Relaxed structures: Cu10Sn3 with Co on 10 of 20 Cu sites and Zn on 2 of 6 Sn sites

The cell and atoms relaxed within their starting symmetry. The learned potential PET-MAD chose the sites of any additives.

The crystal (Co10Cu10Sn4Zn2), relaxed in r2SCAN:
26
Lattice="7.1624 -0.0483 -0.0005 -3.623 6.1716 0 -0.0006 -0.0004 7.6765" pbc="T T T"
Cu 1.343 1.973 0.424
Co 4.7 3.955 0.439
Cu 0.043 4.103 0.429
Co 4.73 0.223 0.507
Sn -0.928 1.975 1.775
Co 3.622 2.123 1.776
Sn 2.407 4.456 1.777
Sn -1.348 6.05 1.776
Co 4.731 0.224 3.046
Cu 1.342 1.973 3.129
Co 4.701 3.954 3.112
Cu 0.043 4.103 3.123
Cu -3.617 6.17 3.968
Cu 3.513 2.018 4.326
Co -1.152 2.241 4.392
Cu 2.181 4.043 4.383
Co -1.199 5.896 4.419
Sn 4.926 0.076 5.614
Zn 1.194 1.759 5.614
Co -0.171 4.02 5.614
Zn 4.433 4.112 5.614
Co -1.153 2.241 6.835
Cu 2.182 4.043 6.847
Co -1.2 5.896 6.81
Cu 3.513 2.018 6.903
Cu 0.005 0 7.26
